Relaxed structures: amorphous SiO2/HfO2 with an oxide layer of 75% Bi and 25% Ge

Each slab has the added oxide between SiO2 below and HfO2 above. Learned potentials melted, quenched and relaxed it. DFT then relaxed only its middle, for up to 12 steps.

A slab (Bi6Ge2Hf24O109Si24), relaxed in r2SCAN:
165
Lattice="10.5 0 0 0 10.5 0 0 0 30" pbc="T T F"
O 9.397 2.346 5.434
O 8.346 4.826 5.441
O 0.727 4.237 5.468
Si 9.644 3.925 5.836
O 1.41 1.772 5.904
O 10.32 10.194 5.925
O 6.551 6.678 6.048
O 3.377 3.662 6.111
Si 10.37 1.303 6.22
Si 1.814 3.294 6.314
O 2.364 9.515 6.429
Si 7.235 5.285 6.558
O 6.019 4.172 6.702
O 4.699 8.564 6.653
Si 0.819 9.331 6.88
O 4.219 6.012 6.972
Si 5.361 7.169 7.04
Si 4.443 4.417 7.095
O 0.429 7.787 7.208
O 9.6 4.135 7.423
Si 3.451 9.07 7.557
O 9.992 1.498 7.801
O 1.483 3.366 7.912
O 7.773 5.666 8.067
O 2.749 7.837 8.395
O 0.869 9.965 8.38
Si 0.24 4.218 8.541
O 4.112 3.984 8.62
Si 1.226 7.245 8.556
O 5.928 7.349 8.567
O 4.053 10.207 8.56
O 0.948 5.666 8.653
Si 10.428 0.563 9.055
Si 7.199 6.6 9.266
O 6.634 9.727 9.484
O 9.119 10.242 9.477
O 8.24 7.737 9.769
Si 5.087 9.935 9.828
O 0.655 7.762 9.995
Si 3.601 3.824 10.143
O 10.274 3.966 10.056
Si 8.035 9.303 10.159
O 0.407 1.367 10.347
O 3.155 2.298 10.472
O 6.848 5.705 10.547
O 2.284 4.647 10.605
O 4.494 8.712 10.725
O 5.153 0.746 10.771
O 4.722 4.362 11.137
Si 0.823 4.418 11.238
Si 3.824 1.268 11.519
Si 0.817 7.407 11.563
Si 10.308 1.809 11.796
Si 6.019 5.059 11.781
O 8.186 9.544 11.768
O 2.906 10.44 11.829
O 8.81 2.368 11.903
O 0.44 5.842 11.898
O 2.349 7.742 11.968
Si 3.49 8.905 12
O 0.766 3.102 12.241
O 6.835 3.874 12.485
O 10.36 8.319 12.469
O 10.336 0.479 12.733
Si 9.427 9.591 12.834
O 4.249 2.011 12.878
O 5.675 6.134 12.92
Si 7.802 2.771 13.136
O 4.239 8.667 13.396
O 7.113 1.448 13.716
Bi 2.854 3.175 14.195
O 3.167 5.261 14.154
Hf 4.332 6.796 14.254
O 8.59 3.491 14.387
O 8.979 9.48 14.376
Bi 5.267 0.691 14.617
O 2.951 0.899 14.953
O 4.754 2.868 15.314
Bi 7.75 5.114 15.46
Bi 9.185 0.587 15.717
O 3.002 7.583 15.833
O 5.391 6.734 15.938
O 0.791 0.096 16.192
Si 2.127 1.044 16.32
O 1.823 2.685 16.496
O 6.206 1.229 16.584
O 9.353 5.24 16.732
Bi 1.037 8.113 16.881
Ge 5.396 2.848 16.987
O 5.29 9.239 17.011
O 6.744 4.067 17.137
Ge 4.332 7.772 17.058
O 8.87 9.817 17.291
O 3.006 0.59 17.585
O 4.378 4.249 17.741
Bi 2.188 4.385 17.816
O 2.788 8.34 18.172
Hf 5.896 0.011 18.414
O 5.022 1.95 18.58
O 0.491 6.593 18.566
O 4.666 6.808 18.584
Hf 9.345 5.357 18.704
O 7.599 6.577 18.677
O 7.717 1.269 18.815
O 0.549 9.138 18.787
Hf 6.004 5.231 18.882
O 0.555 1.019 19.01
O 0.065 3.834 19.121
Hf 2.29 10.225 19.23
Hf 9.242 10.362 19.17
O 7.208 9.357 19.462
O 7.851 4.212 19.556
O 4.398 9.707 19.632
O 2.519 3.427 19.659
Hf 0.732 2.435 20.32
Hf 0.648 7.683 20.341
Hf 3.925 7.778 20.333
Hf 4.218 2.507 20.364
Hf 7.478 2.458 20.36
O 5.524 3.971 20.388
Hf 7.715 7.7 20.377
O 9.416 8.923 20.606
O 9.408 6.383 20.746
O 2.469 1.222 20.798
O 9.316 1.498 20.823
O 2.396 6.462 20.788
O 5.86 6.747 20.791
O 2.228 8.941 20.794
O 5.863 1.286 20.875
O 0.614 2.426 22.478
O 4.12 2.422 22.476
O 7.62 2.424 22.477
O 0.613 7.677 22.49
O 4.12 7.673 22.488
O 7.621 7.675 22.489
O 4.122 5.148 22.68
O 7.624 5.149 22.681
O 0.622 5.15 22.684
O 0.621 10.397 22.677
O 4.122 10.395 22.674
O 7.623 10.395 22.677
Hf 2.372 1.011 22.959
Hf 5.873 1.01 22.959
Hf 9.371 1.013 22.962
Hf 2.372 6.263 22.973
Hf 5.874 6.262 22.973
Hf 9.372 6.266 22.977
Hf 0.622 3.674 24.065
Hf 4.122 3.673 24.062
Hf 7.623 3.672 24.064
Hf 0.621 8.93 24.072
Hf 4.122 8.929 24.068
Hf 7.622 8.928 24.071
O 2.371 2.38 24.43
O 5.872 2.379 24.431
O 9.37 2.381 24.437
O 2.369 7.634 24.443
O 5.871 7.633 24.445
O 2.376 4.821 24.496
O 5.872 4.819 24.495
O 9.374 4.822 24.497
O 9.369 7.634 24.451
O 2.373 10.076 24.49
O 5.871 10.075 24.491
O 9.372 10.077 24.493

A slab (Bi6Ge2Hf24O109Si24), relaxed in r2SCAN:
165
Lattice="10.5 0 0 0 10.5 0 0 0 30" pbc="T T F"
O 9.19 0.723 5.483
O 6.332 1.3 5.462
O 3.861 0.31 5.626
O 1.359 10.039 5.709
O 3.289 8.157 5.889
O 3.444 5.372 6.042
Si 7.74 1.018 6.237
Si 4.929 1.329 6.316
Si 2.856 9.693 6.272
Si 10.483 0.13 6.354
O 4.402 2.863 6.396
Si 3.821 6.833 6.668
O 5.456 6.79 6.686
O 1.947 3.514 7.041
Si 3.469 4.04 6.992
O 7.414 4.981 6.955
O 7.447 10.14 7.019
O 8.003 7.577 7.051
O 0.426 1.409 7.224
O 7.867 2.301 7.223
O 9.841 3.925 7.19
O 9.927 9.384 7.228
Si 6.879 6.454 7.38
Si 0.567 2.962 7.616
Si 8.284 3.799 7.651
Si 8.409 9.022 7.657
O 5.157 0.792 7.85
O 3.045 9.826 7.902
O 3.082 6.84 8.147
O 3.98 4.497 8.497
O 5.314 8.679 8.67
Si 4.472 10.071 8.675
O 6.716 6.516 8.999
O 0.556 2.949 9.234
O 8.104 3.951 9.243
O 8.279 9.181 9.249
Si 3.397 5.81 9.321
Si 5.74 7.498 9.793
O 0.305 9.736 10.085
O 4.489 0.114 10.188
O 2.171 1.239 10.164
O 5.899 2.537 10.174
O 4.458 6.599 10.249
O 2.097 5.634 10.251
Si 7.242 3.409 10.527
Si 9.313 9.239 10.5
Si 1.139 2.438 10.636
Si 1.278 0.136 11.02
Si 5.156 1.346 11.048
O 9.513 7.746 11.07
O 6.522 7.602 11.228
O 6.838 4.782 11.284
O 8.139 2.416 11.467
O 0.335 1.385 11.614
O 8.706 10.227 11.593
O 1.537 3.624 11.671
Si 1.733 5.226 11.778
O 6.311 0.566 11.864
O 4.103 2.001 12.054
Si 6.813 6.188 12.072
O 2.098 9.775 12.072
Si 7.848 0.963 12.202
O 0.399 5.95 12.343
Si 9.681 7.031 12.502
O 2.962 5.577 12.777
O 8.244 6.34 12.828
O 5.559 6.088 13.074
Bi 3.459 8.763 13.297
O 9.976 8.108 13.665
O 7.978 0.954 13.789
Si 4.268 5.394 13.755
Bi 3.283 1.851 13.968
O 4.459 3.822 14.174
O 4.156 10.439 14.287
O 0.357 0.065 14.373
O 1.902 8.356 14.603
Si 0.401 9 14.701
Bi 7.071 9.354 15.023
O 4.135 6.017 15.219
Bi 9.593 1.467 15.327
O 7.319 7.385 15.775
O 4.484 2.065 15.919
O 10.413 8.61 16.216
O 8.465 10.346 16.193
Hf 4.549 4.236 16.288
O 9.561 5.642 16.463
O 6.516 4.805 16.725
Ge 7.84 6.066 16.703
Bi 1.054 6.702 16.659
O 5.841 9.834 16.673
Ge 4.543 0.536 16.823
O 2.77 4.492 16.938
O 2.987 10.358 17.142
O 10.466 0.996 17.161
Hf 9.803 9.877 18.012
O 5.204 0.914 18.427
O 1.101 8.252 18.449
O 7.858 5.971 18.489
O 4.635 3.388 18.571
O 1.162 5.752 18.601
O 4.589 5.863 18.619
O 8.091 8.533 18.578
Bi 9.869 4.26 18.711
O 1.341 3.104 18.808
O 7.789 3.239 18.753
O 8.329 0.447 19.026
Hf 2.866 4.53 19.009
Hf 6.289 4.646 19.049
O 4.552 8.76 18.958
Hf 2.605 9.636 18.993
Hf 6.468 9.782 19.035
O 0.71 0.09 19.432
O 3.047 0.717 20.158
Hf 4.676 1.934 20.17
Hf 7.93 1.938 20.25
Hf 4.567 7.154 20.223
Hf 8.154 7.227 20.196
Hf 1.262 1.819 20.272
O 9.767 5.814 20.304
Hf 0.989 7.068 20.267
O 2.82 5.969 20.475
O 6.353 6.009 20.51
O 6.287 0.684 20.565
O 9.846 2.767 20.61
O 2.973 3.2 20.712
O 6.254 3.278 20.713
O 9.859 8.341 20.723
O 2.693 8.445 20.699
O 6.448 8.503 20.669
O 1.099 2.022 22.368
O 4.595 2.023 22.37
O 8.097 2.023 22.369
O 1.099 7.274 22.372
O 4.596 7.272 22.373
O 8.094 7.274 22.373
O 1.096 4.544 22.561
O 4.596 4.545 22.566
O 8.097 4.545 22.564
O 1.096 9.794 22.564
O 4.599 9.797 22.562
O 8.095 9.794 22.567
Hf 2.846 3.427 22.854
Hf 6.346 3.428 22.854
Hf 9.846 3.427 22.853
Hf 2.847 8.677 22.857
Hf 6.345 8.676 22.859
Hf 9.846 8.677 22.858
Hf 1.097 0.762 23.95
Hf 4.598 0.762 23.951
Hf 8.097 0.76 23.952
Hf 1.097 6.01 23.951
Hf 4.596 6.011 23.954
Hf 8.097 6.011 23.952
O 6.347 2.045 24.321
O 9.846 2.047 24.322
O 2.845 2.051 24.326
O 2.846 7.301 24.329
O 6.343 7.296 24.329
O 9.847 7.298 24.326
O 2.844 4.859 24.38
O 6.347 4.856 24.383
O 9.847 4.857 24.381
O 2.848 10.111 24.379
O 6.346 10.105 24.388
O 9.847 10.107 24.384

A slab (Bi6Ge2Hf24O109Si24), relaxed in r2SCAN:
165
Lattice="10.5 0 0 0 10.5 0 0 0 29" pbc="T T F"
O 3.067 4.83 5.04
O 4.667 7.1 5.108
O 5.625 4.54 5.16
O 2.52 8.545 5.235
O 5.421 1.825 5.421
O 1.335 2.779 5.449
O 0.708 10.421 5.492
Si 4.436 5.567 5.554
O 0.04 7.7 5.57
O 4.965 9.688 5.553
O 9.241 5.176 5.68
Si 4.02 8.399 5.844
O 3.071 0.876 5.941
O 7.597 3.036 5.919
Si 5.995 3.208 6.025
Si 1.106 8.886 5.952
Si 1.522 1.25 6.055
Si 2.011 4.146 6.082
Si 4.64 0.647 6.186
Si 10.241 6.297 6.348
O 1.077 5.396 6.536
Si 8.636 4.002 6.65
O 4.352 5.691 7.175
O 9.753 3.099 7.391
O 2.792 3.655 7.435
O 5.402 3.393 7.549
O 3.855 8.33 7.474
O 1.115 1.322 7.6
O 1.316 8.785 7.579
O 5.012 0.699 7.77
O 7.817 4.798 7.806
O 9.558 6.74 7.767
Si 4.153 4.334 8.034
Si 10.461 2.067 8.408
Si 2.661 8.774 8.496
Si 8.626 5.834 8.736
O 2.912 10.25 9.071
Si 4.273 0.606 9.167
O 9.583 1.079 9.411
O 0.755 3.022 9.507
O 4.334 4.757 9.564
O 7.756 6.914 9.594
O 2.618 7.748 9.724
O 3.841 2.051 9.756
O 9.237 4.872 9.87
O 5.264 10.392 10.218
O 9.85 7.995 10.766
Si 9.813 0.727 11.017
Si 8.356 7.423 11.012
Si 0.795 3.195 11.105
Si 4.608 5.01 11.141
O 0.518 10.154 11.222
Si 3.669 2.33 11.347
Si 2.98 7.592 11.299
Si 9.152 4.799 11.491
O 3.429 6.068 11.534
O 2.255 2.987 11.704
O 5.99 5.657 11.68
O 7.419 8.52 11.674
Si 4.764 10.152 11.746
O 10.38 2.036 11.764
O 4.678 3.499 11.783
O 0.254 4.569 11.775
O 4.041 8.715 11.806
O 8.517 0.329 11.925
Si 0.281 8.693 11.908
O 3.77 0.909 12.124
O 8.252 3.623 12.08
O 8.624 6.21 12.075
O 1.628 7.844 12.138
Si 7.521 9.774 12.683
O 6.029 10.399 12.686
O 10.011 8.827 13.308
Ge 5.997 5.793 13.466
O 6.014 7.506 13.698
O 4.39 5.296 13.941
Bi 8.212 3.149 14.122
O 7.676 9.493 14.313
O 7.158 4.936 14.443
Bi 1.378 1.949 14.609
O 10.127 3.765 14.633
Bi 0.936 5.641 14.725
Ge 6.264 8.575 15.039
O 1.764 9.184 15.132
O 4.892 9.6 15.214
O 2.096 3.861 15.282
Bi 10.198 9.224 15.393
O 10.195 0.953 15.5
Bi 4.002 4.614 15.874
O 10.075 6.589 16.038
O 2.865 1.307 16.082
O 2.647 6.23 16.217
Hf 3.239 9.765 16.286
O 6.57 7.641 16.46
O 3.74 8.356 17.677
O 7.758 2.693 17.843
O 1.635 10.345 17.83
O 7.557 0.07 17.924
Bi 9.621 1.448 17.879
O 7.954 5.34 17.924
O 4.48 0.271 17.971
O 1.048 2.59 17.964
O 4.528 2.849 17.953
Hf 9.779 6.4 18.005
O 1.012 5.276 18.071
O 4.587 5.726 18.117
Hf 2.781 1.626 18.246
Hf 6.474 6.72 18.224
Hf 2.585 6.724 18.312
Hf 6.146 1.553 18.414
O 0.716 7.82 18.402
O 8.405 7.792 18.628
Hf 7.971 4.043 19.532
O 6.036 8.247 19.468
Hf 1.148 9.417 19.534
Hf 4.349 9.364 19.496
Hf 7.805 9.447 19.519
Hf 0.944 3.961 19.567
Hf 4.503 4.201 19.567
O 9.659 2.867 19.675
O 2.782 3.003 19.785
O 9.735 10.305 19.832
O 6.21 2.95 19.878
O 2.75 8.173 19.92
O 2.75 0.306 20.009
O 6.136 0.255 20.038
O 9.704 5.425 19.96
O 2.757 5.491 19.983
O 6.311 5.487 19.998
O 0.974 4.316 21.666
O 4.471 4.314 21.667
O 7.971 4.316 21.665
O 0.972 9.566 21.664
O 4.471 9.565 21.665
O 7.972 9.566 21.663
O 0.974 1.593 21.859
O 4.473 1.593 21.86
O 7.972 1.592 21.858
O 0.973 6.843 21.859
O 4.472 6.841 21.862
O 7.973 6.842 21.858
Hf 2.722 0.48 22.149
Hf 6.222 0.479 22.148
Hf 9.723 0.48 22.147
Hf 9.723 5.729 22.15
Hf 2.722 5.729 22.151
Hf 6.222 5.728 22.15
Hf 0.973 3.064 23.248
Hf 4.473 3.064 23.25
Hf 7.973 3.064 23.249
Hf 0.973 8.316 23.249
Hf 4.474 8.315 23.25
Hf 7.973 8.315 23.246
O 2.72 4.359 23.625
O 6.222 4.36 23.625
O 9.722 4.358 23.622
O 2.72 9.61 23.623
O 6.223 9.61 23.622
O 9.721 9.609 23.62
O 2.724 1.917 23.673
O 6.223 1.919 23.673
O 9.722 1.917 23.672
O 2.723 7.168 23.675
O 6.224 7.17 23.672
O 9.723 7.168 23.674

A slab (Bi6Ge2Hf24O109Si24), relaxed in r2SCAN:
165
Lattice="10.5 0 0 0 10.5 0 0 0 30" pbc="T T F"
O 4.816 9.271 5.422
O 5.303 1.534 5.548
O 2.946 6.941 5.645
O 7.318 10.379 5.633
O 1.127 8.597 5.736
O 5.71 4.229 5.849
Si 5.718 0.02 5.996
O 1.994 0.681 6.065
O 5.503 6.865 6.13
Si 4.252 7.87 6.138
O 0.053 6.23 6.212
O 7.854 5.862 6.348
Si 1.434 7.113 6.331
O 9.991 10.393 6.339
Si 5.011 2.874 6.43
O 3.381 3.003 6.396
O 0.699 2.908 6.505
Si 8.499 0.38 6.645
O 8.59 2.023 6.623
Si 6.28 5.552 6.636
Si 1.025 9.971 6.564
Si 2.096 2.129 6.821
Si 9.253 5.872 7.18
Si 9.8 2.844 7.353
O 5.594 0.103 7.619
O 3.852 8.416 7.605
O 9.397 4.352 7.719
O 5.571 2.79 7.975
O 1.685 7.072 7.95
O 1.512 9.627 8.094
O 8.112 10.235 8.088
O 6.005 5.307 8.237
O 2.183 1.842 8.426
O 9.069 6.907 8.444
Si 2.499 8.381 8.486
O 10.091 1.973 8.689
Si 6.66 10.375 8.801
Si 5.738 3.947 9.114
Si 0.98 1.83 9.516
O 6.467 8.881 9.542
O 6.984 3.339 9.973
O 2.826 8.71 10.027
O 4.521 4.237 10.126
Si 9.156 6.511 10.053
O 8.969 4.916 10.182
O 6.475 0.583 10.286
O 0.743 0.525 10.471
O 1.122 3.137 10.471
O 0.196 6.686 10.56
O 3.657 0.886 10.687
Si 8.126 3.859 11.018
O 8.049 7.15 11.042
Si 6.25 9.534 11.012
Si 3.354 9.845 11.08
O 2.585 5.699 11.186
O 9.225 2.78 11.532
Si 3.992 4.976 11.533
O 4.768 9.203 11.572
Bi 5.06 2.092 11.813
Si 1.124 6.095 11.751
Si 0.28 3.163 11.871
O 5.037 6.1 12.042
Si 0.87 0.333 12.079
O 7.343 4.438 12.295
O 7.17 9.49 12.346
O 2.257 9.973 12.298
O 0.498 4.684 12.48
O 3.796 3.725 12.561
O 0.904 1.879 12.686
Bi 7.006 6.421 12.771
O 1.159 7.213 12.877
O 10.214 10.047 12.869
O 5.138 0.707 13.435
Ge 6.632 10.355 13.827
O 7.685 1.241 14.171
O 9.361 3.377 14.342
Bi 2.454 7.758 14.405
Si 10.246 9.803 14.512
Bi 2.758 1.558 14.878
O 1.235 9.356 14.942
Si 8.905 1.967 14.958
O 9.113 8.819 15.016
O 10.119 0.845 15.121
Hf 0.062 4.899 15.219
O 6.519 9.262 15.16
O 1.511 6.218 15.4
O 8.78 6.035 15.539
O 1.315 3.277 15.691
O 3.746 10.066 15.725
O 4.35 2.484 15.778
O 6.283 4.566 15.875
Bi 4.221 4.508 16.108
O 8.672 2.283 16.559
Hf 8.16 7.851 16.555
Bi 5.924 0.201 16.93
O 1.965 1.18 16.862
Hf 7.936 4.476 16.922
O 10.028 4.388 17.05
Ge 2.739 10.107 17.151
Hf 0.254 2.382 17.293
O 6.68 8.866 17.681
O 1.778 8.859 17.764
O 7.745 6.179 17.948
O 9.297 8.606 17.898
O 4.036 4.234 18.148
O 4.126 10.406 18.252
O 0.143 0.68 18.602
O 7.237 0.688 18.85
O 7.428 3.698 18.767
O 0.544 3.285 19.061
Hf 0.315 8.968 19.173
O 0.535 7.016 19.427
Hf 7.338 9.235 19.675
Hf 3.923 3.674 19.974
Hf 0.454 5.218 20.027
Hf 7.285 5.607 19.954
O 6.771 7.432 20.03
O 5.178 2.033 20.124
O 2.616 2.054 20.119
Hf 7.31 2.185 20.103
Hf 3.88 0.426 20.197
Hf 0.563 1.544 20.313
O 9.21 9.483 20.508
O 1.932 10.031 20.475
O 9.175 2.083 20.648
O 5.682 4.567 20.617
O 2.25 4.665 20.646
O 9.081 4.918 20.605
O 5.607 9.846 20.613
O 0.392 0.644 22.245
O 3.892 0.649 22.239
O 7.388 0.645 22.241
O 0.389 5.895 22.249
O 3.894 5.899 22.247
O 7.39 5.895 22.25
O 0.393 3.368 22.44
O 3.887 3.372 22.442
O 7.388 3.371 22.441
O 0.389 8.619 22.436
O 3.888 8.623 22.444
O 7.391 8.618 22.439
Hf 2.139 4.483 22.734
Hf 5.638 4.485 22.734
Hf 9.141 4.485 22.732
Hf 2.138 9.735 22.726
Hf 5.641 9.733 22.727
Hf 9.139 9.734 22.726
Hf 0.39 1.898 23.827
Hf 3.889 1.896 23.826
Hf 7.387 1.897 23.824
Hf 3.889 7.149 23.831
Hf 7.39 7.147 23.831
Hf 0.39 7.151 23.828
O 2.147 0.603 24.199
O 5.641 0.603 24.199
O 9.132 0.606 24.197
O 2.146 5.855 24.203
O 5.64 5.852 24.209
O 9.141 5.855 24.205
O 2.138 3.043 24.259
O 5.635 3.043 24.255
O 9.141 3.045 24.252
O 2.135 8.296 24.253
O 5.641 8.292 24.253
O 9.14 8.296 24.253

A slab (Bi6Ge2Hf24O109Si24), relaxed in r2SCAN:
165
Lattice="10.5 0 0 0 10.5 0 0 0 29" pbc="T T F"
O 3.835 1.949 5.028
O 5.42 7.312 5.027
O 4.566 9.791 5.11
O 7.179 9.641 5.188
O 4.214 4.76 5.275
O 2.009 0.063 5.462
O 0.617 8.298 5.519
O 9.753 10.49 5.52
O 2.869 7.014 5.566
Si 5.799 8.831 5.593
Si 3.579 0.453 5.671
O 0.619 5.64 5.654
Si 4.319 6.324 5.77
O 7.817 1.751 5.877
Si 3.627 3.347 5.874
Si 8.202 0.136 6
Si 0.658 9.84 6.016
O 2.006 3.444 6.052
Si 1.352 7.005 6.114
O 9.778 3.491 6.162
Si 0.667 4.243 6.484
Si 8.435 2.931 6.862
O 3.978 0.544 7.249
O 5.976 8.555 7.186
O 4.425 3.103 7.27
O 7.401 4.099 7.385
O 4.625 6.351 7.373
O 0.725 9.852 7.625
O 8.092 10.269 7.595
O 1.272 7.04 7.748
Si 4.677 1.736 8.108
O 0.771 4.534 8.083
O 8.822 2.155 8.229
Si 5.634 7.336 8.199
O 6.238 1.427 8.432
Si 7.788 0.97 8.643
O 6.863 6.361 8.649
Si 6.953 4.751 8.814
Si 0.998 5.915 8.9
Si 0.93 9.737 9.208
O 3.957 1.749 9.536
O 10.06 6.266 9.5
O 4.858 8.004 9.459
O 2.293 8.894 9.483
O 5.816 3.927 9.554
O 1.097 0.69 9.919
O 10.09 9.074 9.863
O 8.158 4.668 9.954
O 7.88 0.768 10.233
O 1.956 5.839 10.231
Si 3.657 8.657 10.333
Si 9.118 5.732 10.679
Si 4.047 1.182 11.043
Bi 6.963 2.605 11.006
O 4.091 10.058 10.996
O 8.559 7.173 11.218
Si 9.757 8.29 11.238
Si 1.208 1.296 11.414
O 3.306 7.632 11.543
O 0.158 2.505 11.569
O 2.712 1.818 11.724
Si 1.981 6.699 11.663
O 0.64 7.599 11.676
O 5.322 1.652 11.891
O 9.762 4.918 11.92
O 1.045 0.165 12.546
O 9.373 9.307 12.456
Si 9.887 3.45 12.642
O 8.407 2.846 12.969
O 1.996 6.016 13.138
Si 0.047 9.876 13.528
Bi 7.556 10.354 13.804
O 0.175 3.517 14.043
O 0.721 8.692 14.303
O 9.587 0.426 14.36
Bi 6.947 4.077 14.369
Bi 2.332 3.383 14.522
O 7.467 8.442 14.638
O 5.32 2.74 14.895
O 9.77 6.479 14.859
Hf 1.241 6.791 14.913
O 4.68 0.154 15.045
O 1.401 1.806 15.502
Ge 8.322 7.165 15.506
O 7.134 0.912 15.621
Si 5.535 1.368 15.734
O 7.158 5.833 15.698
O 8.273 3.487 15.846
O 1.914 4.981 15.816
Bi 4.62 8.661 15.834
Hf 9.935 2.165 15.921
O 2.632 7.905 15.872
O 9.356 0.746 17.136
O 8.653 7.677 17.136
O 5.448 1.467 17.352
O 5.537 4.038 17.48
O 3.816 9.558 17.53
O 0.229 3.131 17.56
O 3.14 3.083 17.643
Hf 7.279 4.749 17.666
O 0.884 6.554 17.714
Bi 2.232 1.115 17.782
O 3.47 6.358 17.834
O 0.988 9.618 17.801
O 6.628 9.574 17.852
Hf 7.487 1.018 18.002
Hf 2.173 4.777 18.018
O 6.398 6.662 18.013
Hf 2.305 8.097 18.128
O 7.95 2.923 18.357
Ge 7.416 8.079 18.45
O 8.884 5.08 18.979
Hf 4.796 2.99 19.092
Hf 9.773 2.95 19.328
Hf 10.165 6.517 19.328
Hf 4.922 9.956 19.322
Hf 10.223 10.002 19.307
O 3.704 1.093 19.411
Hf 4.833 6.303 19.37
O 8.907 8.281 19.451
O 8.842 0.954 19.578
O 0.852 1.283 19.628
O 3.608 4.609 19.584
O 3.73 8.189 19.6
O 6.229 1.132 19.726
O 0.861 4.701 19.69
O 6.205 4.675 19.773
O 0.988 8.161 19.815
O 6.246 8.208 19.861
O 5.06 2.945 21.422
O 10.315 2.929 21.423
O 5.063 6.435 21.422
O 10.318 6.432 21.424
O 5.062 9.932 21.415
O 10.311 9.938 21.418
O 2.339 2.939 21.621
O 7.588 2.938 21.616
O 2.342 6.436 21.618
O 7.593 6.433 21.611
O 2.339 9.937 21.61
O 7.585 9.934 21.621
Hf 1.223 1.186 21.904
Hf 6.476 1.187 21.903
Hf 1.226 4.687 21.909
Hf 6.472 4.687 21.907
Hf 1.226 8.187 21.901
Hf 6.475 8.182 21.903
Hf 3.81 2.938 23.008
Hf 9.06 2.934 23.005
Hf 3.811 6.437 23.007
Hf 9.059 6.432 23.005
Hf 3.809 9.936 22.998
Hf 9.062 9.933 23.003
O 2.662 1.185 23.429
O 5.102 1.188 23.37
O 7.913 1.187 23.431
O 10.353 1.182 23.377
O 2.662 4.69 23.438
O 5.104 4.689 23.381
O 7.912 4.687 23.433
O 10.352 4.682 23.379
O 2.662 8.19 23.428
O 5.103 8.187 23.374
O 7.913 8.179 23.431
O 10.353 8.189 23.371
